Relaxed surfaces of VTiN2 (R-3m)

Miller indices refer to the conventional cell with roughly a = 3.0 Å, c = 14.5 Å. A slab's termination, or an adsorbate's site, needn't be the most stable one. Unless it was free, the lattice is the bulk crystal's, which may come from another functional.

A (10-14) slab with H added as an adsorbate (1 H, 40 N, 20 Ti and 20 V atoms, net moment 0.7 μB), relaxed in RPBE with the first 48 atoms held:
81
Lattice="6.6814 0 0 -1.2263 10.6477 0 0 0 23.3323" pbc="T T F"
N 1.342 2.664 6.047
N 4.07 7.988 6.047
N 4.016 1.339 6.137
N 2.754 5.298 6.125
N 0.062 6.663 6.137
N -1.2 10.622 6.125
N 5.357 4.007 6.194
N 1.403 9.331 6.194
Ti 6.057 1.982 6.303
Ti 0.72 4.647 6.29
Ti 2.103 7.306 6.303
Ti 3.448 9.971 6.29
V 1.999 0.749 6.393
V 3.273 3.271 6.389
V 4.727 6.073 6.393
V -0.681 8.595 6.389
V 1.459 2.698 8.208
V 4.186 8.022 8.208
N 1.979 0.679 8.328
Ti 4.019 1.328 8.325
N 6.081 1.987 8.285
N 3.405 3.319 8.338
Ti 5.376 4 8.308
N 0.707 4.641 8.298
V 2.707 5.254 8.28
N 4.706 6.003 8.328
Ti 0.066 6.652 8.325
N 2.127 7.311 8.285
N -0.549 8.643 8.338
Ti 1.423 9.324 8.308
N 3.435 9.965 8.298
V 5.435 10.578 8.28
N 6.62 0.024 10.402
Ti 1.987 0.674 10.416
N 4.035 1.325 10.43
V 6.052 2.058 10.397
N 1.362 2.672 10.363
Ti 3.351 3.336 10.416
V 0.65 4.614 10.436
N 2.667 5.347 10.402
Ti 4.715 5.998 10.416
N 0.082 6.649 10.43
V 2.098 7.382 10.397
N 4.089 7.996 10.363
Ti -0.603 8.66 10.416
V 3.378 9.938 10.436
N 5.34 4.001 10.469
N 1.387 9.325 10.469
V 0.095 6.717 12.37
N 2.003 0.668 12.508
V 4.015 1.419 12.541
N 6.007 2.014 12.526
Ti 1.313 2.687 12.518
N 3.3 3.353 12.493
Ti 2.69 5.355 12.513
N 4.757 5.985 12.524
N 2.057 7.35 12.539
Ti 4.072 7.976 12.535
N -0.638 8.642 12.515
N 3.355 10.001 12.54
Ti 5.419 10.646 12.511
V 5.259 3.949 12.613
N 0.627 4.691 12.554
V 1.303 9.274 12.621
V 1.979 0.583 14.434
V 3.429 3.402 14.437
Ti 5.98 2.009 14.533
Ti 0.684 4.648 14.542
V 4.632 5.901 14.455
V -0.552 8.773 14.467
Ti 3.365 10.011 14.52
N 1.344 2.664 14.642
Ti 2.087 7.36 14.557
N 6.644 0.002 14.698
N 3.944 1.367 14.701
N 2.694 5.322 14.706
N 4.078 7.973 14.682
N 5.366 4.002 14.772
N 1.401 9.326 14.785
N -0.006 6.689 15.161
H -0.134 6.75 16.185

A (10-14) slab with H added as an adsorbate (1 H, 40 N, 20 Ti and 20 V atoms, net moment 0.2 μB), relaxed in RPBE with the first 48 atoms held:
81
Lattice="6.6814 0 0 -1.2263 10.6477 0 0 0 23.3323" pbc="T T F"
N 1.342 2.664 6.047
N 4.07 7.988 6.047
N 4.016 1.339 6.137
N 2.754 5.298 6.125
N 0.062 6.663 6.137
N -1.2 10.622 6.125
N 5.357 4.007 6.194
N 1.403 9.331 6.194
Ti 6.057 1.982 6.303
Ti 0.72 4.647 6.29
Ti 2.103 7.306 6.303
Ti 3.448 9.971 6.29
V 1.999 0.749 6.393
V 3.273 3.271 6.389
V 4.727 6.073 6.393
V -0.681 8.595 6.389
V 1.459 2.698 8.208
V 4.186 8.022 8.208
N 1.979 0.679 8.328
Ti 4.019 1.328 8.325
N 6.081 1.987 8.285
N 3.405 3.319 8.338
Ti 5.376 4 8.308
N 0.707 4.641 8.298
V 2.707 5.254 8.28
N 4.706 6.003 8.328
Ti 0.066 6.652 8.325
N 2.127 7.311 8.285
N -0.549 8.643 8.338
Ti 1.423 9.324 8.308
N 3.435 9.965 8.298
V 5.435 10.578 8.28
N 6.62 0.024 10.402
Ti 1.987 0.674 10.416
N 4.035 1.325 10.43
V 6.052 2.058 10.397
N 1.362 2.672 10.363
Ti 3.351 3.336 10.416
V 0.65 4.614 10.436
N 2.667 5.347 10.402
Ti 4.715 5.998 10.416
N 0.082 6.649 10.43
V 2.098 7.382 10.397
N 4.089 7.996 10.363
Ti -0.603 8.66 10.416
V 3.378 9.938 10.436
N 5.34 4.001 10.469
N 1.387 9.325 10.469
Ti 6.64 0.018 12.509
N 1.989 0.676 12.5
N 5.991 2.033 12.545
Ti 1.364 2.683 12.547
N 3.299 3.354 12.491
Ti 2.706 5.306 12.527
N 4.725 5.989 12.507
V 0.035 6.736 12.55
N 2.044 7.348 12.538
Ti 4.057 7.991 12.523
N -0.654 8.675 12.493
N 3.35 10.015 12.549
V 3.958 1.447 12.569
V 5.218 3.968 12.63
N 0.628 4.681 12.551
V 1.285 9.32 12.63
V 1.986 0.597 14.441
V 4.72 5.936 14.448
V -0.521 8.714 14.441
Ti 0.624 4.688 14.534
Ti 2.034 7.34 14.538
Ti 3.366 10.017 14.528
Ti 5.988 2.021 14.553
N 1.306 2.649 14.619
V 3.454 3.379 14.598
N 4.077 7.988 14.633
N 6.64 0.002 14.687
N 3.952 1.351 14.696
N 2.681 5.364 14.654
N 0 6.703 14.708
N 5.371 4.01 14.771
N 1.406 9.325 14.782
H 3.376 3.396 16.277

A (10-14) slab with H added as an adsorbate (1 H, 40 N, 20 Ti and 20 V atoms), relaxed in RPBE with the first 48 atoms held:
81
Lattice="6.6814 0 0 -1.2263 10.6477 0 0 0 23.3323" pbc="T T F"
N 1.342 2.664 6.047
N 4.07 7.988 6.047
N 4.016 1.339 6.137
N 2.754 5.298 6.125
N 0.062 6.663 6.137
N -1.2 10.622 6.125
N 5.357 4.007 6.194
N 1.403 9.331 6.194
Ti 6.057 1.982 6.303
Ti 0.72 4.647 6.29
Ti 2.103 7.306 6.303
Ti 3.448 9.971 6.29
V 1.999 0.749 6.393
V 3.273 3.271 6.389
V 4.727 6.073 6.393
V -0.681 8.595 6.389
V 1.459 2.698 8.208
V 4.186 8.022 8.208
N 1.979 0.679 8.328
Ti 4.019 1.328 8.325
N 6.081 1.987 8.285
N 3.405 3.319 8.338
Ti 5.376 4 8.308
N 0.707 4.641 8.298
V 2.707 5.254 8.28
N 4.706 6.003 8.328
Ti 0.066 6.652 8.325
N 2.127 7.311 8.285
N -0.549 8.643 8.338
Ti 1.423 9.324 8.308
N 3.435 9.965 8.298
V 5.435 10.578 8.28
N 6.62 0.024 10.402
Ti 1.987 0.674 10.416
N 4.035 1.325 10.43
V 6.052 2.058 10.397
N 1.362 2.672 10.363
Ti 3.351 3.336 10.416
V 0.65 4.614 10.436
N 2.667 5.347 10.402
Ti 4.715 5.998 10.416
N 0.082 6.649 10.43
V 2.098 7.382 10.397
N 4.089 7.996 10.363
Ti -0.603 8.66 10.416
V 3.378 9.938 10.436
N 5.34 4.001 10.469
N 1.387 9.325 10.469
Ti 6.646 0.016 12.51
N 2.004 0.661 12.504
V 4.006 1.414 12.546
N 6 2.029 12.535
Ti 1.327 2.678 12.524
N 3.297 3.361 12.494
N 0.618 4.691 12.546
Ti 2.666 5.376 12.521
N 4.729 5.997 12.509
V 0.102 6.759 12.549
N 2.048 7.35 12.52
Ti 3.997 7.981 12.543
N -0.661 8.665 12.496
N 3.351 10.006 12.548
V 5.243 3.974 12.624
V 1.308 9.252 12.625
V 1.955 0.602 14.433
V 3.442 3.384 14.439
V 4.685 5.91 14.44
V -0.516 8.722 14.442
Ti 5.996 2.028 14.541
Ti 0.656 4.696 14.532
Ti 3.379 10.026 14.536
N 1.349 2.659 14.635
N 4.086 7.988 14.612
N 6.64 0.008 14.691
N 3.952 1.375 14.698
N 2.696 5.309 14.669
N -0.001 6.696 14.666
N 5.366 4.005 14.775
Ti 2.04 7.357 14.803
N 1.409 9.344 14.755
H 2.079 7.316 16.557

A (10-14) slab (40 N, 20 Ti and 20 V atoms), relaxed in RPBE with the first 48 atoms held:
80
Lattice="6.6814 0 0 -1.2263 10.6477 0 0 0 23.3323" pbc="T T F"
N 1.342 2.664 6.047
N 4.07 7.988 6.047
N 4.016 1.339 6.137
N 2.754 5.298 6.125
N 0.062 6.663 6.137
N -1.2 10.622 6.125
N 5.357 4.007 6.194
N 1.403 9.331 6.194
Ti 6.057 1.982 6.303
Ti 0.72 4.647 6.29
Ti 2.103 7.306 6.303
Ti 3.448 9.971 6.29
V 1.999 0.749 6.393
V 3.273 3.271 6.389
V 4.727 6.073 6.393
V -0.681 8.595 6.389
V 1.459 2.698 8.208
V 4.186 8.022 8.208
N 1.979 0.679 8.328
Ti 4.019 1.328 8.325
N 6.081 1.987 8.285
N 3.405 3.319 8.338
Ti 5.376 4 8.308
N 0.707 4.641 8.298
V 2.707 5.254 8.28
N 4.706 6.003 8.328
Ti 0.066 6.652 8.325
N 2.127 7.311 8.285
N -0.549 8.643 8.338
Ti 1.423 9.324 8.308
N 3.435 9.965 8.298
V 5.435 10.578 8.28
N 6.62 0.024 10.402
Ti 1.987 0.674 10.416
N 4.035 1.325 10.43
V 6.052 2.058 10.397
N 1.362 2.672 10.363
Ti 3.351 3.336 10.416
V 0.65 4.614 10.436
N 2.667 5.347 10.402
Ti 4.715 5.998 10.416
N 0.082 6.649 10.43
V 2.098 7.382 10.397
N 4.089 7.996 10.363
Ti -0.603 8.66 10.416
V 3.378 9.938 10.436
N 5.34 4.001 10.469
N 1.387 9.325 10.469
Ti 6.637 0.021 12.508
N 1.997 0.669 12.504
V 3.998 1.416 12.549
N 5.996 2.031 12.535
Ti 1.324 2.673 12.525
N 3.298 3.352 12.495
N 0.621 4.685 12.547
Ti 2.683 5.345 12.508
N 4.725 5.993 12.504
V 0.044 6.739 12.548
N 2.042 7.355 12.535
Ti 4.052 7.997 12.525
N -0.655 8.676 12.496
N 3.349 10.01 12.547
V 5.245 3.972 12.625
V 1.292 9.297 12.625
V 1.977 0.596 14.438
V 3.431 3.406 14.443
V 4.704 5.919 14.438
V -0.522 8.73 14.443
Ti 5.984 2.026 14.542
Ti 0.645 4.691 14.528
Ti 2.03 7.35 14.542
Ti 3.373 10.015 14.529
N 1.346 2.665 14.635
N 4.074 7.988 14.635
N 6.64 0.009 14.696
N 3.946 1.375 14.703
N 2.686 5.333 14.695
N -0.007 6.699 14.703
N 5.362 4.007 14.787
N 1.408 9.331 14.787
